Relaxed surfaces of K2MgH4 (I4/mmm)

Miller indices refer to the conventional cell with roughly a = 4.0 Å, c = 13.5 Å. A slab's termination, or an adsorbate's site, needn't be the most stable one. Unless it was free, the lattice is the bulk crystal's, which may come from another functional.

A (001) slab (8 H, 4 K and 2 Mg atoms), relaxed in r2SCAN:
14
Lattice="4.0094 0 0 0 4.0094 0 0 0 26.3264" pbc="T T F"
H 0 0 7.78
K 2.005 2.005 7.821
Mg 0 0 9.775
H 2.005 0 9.776
H 0 2.005 9.776
K 2.005 2.005 11.73
H 0 0 11.777
H 2.005 2.005 14.549
K 0 0 14.596
H 2.005 0 16.55
H 0 2.005 16.55
Mg 2.005 2.005 16.551
K 0 0 18.505
H 2.005 2.005 18.546
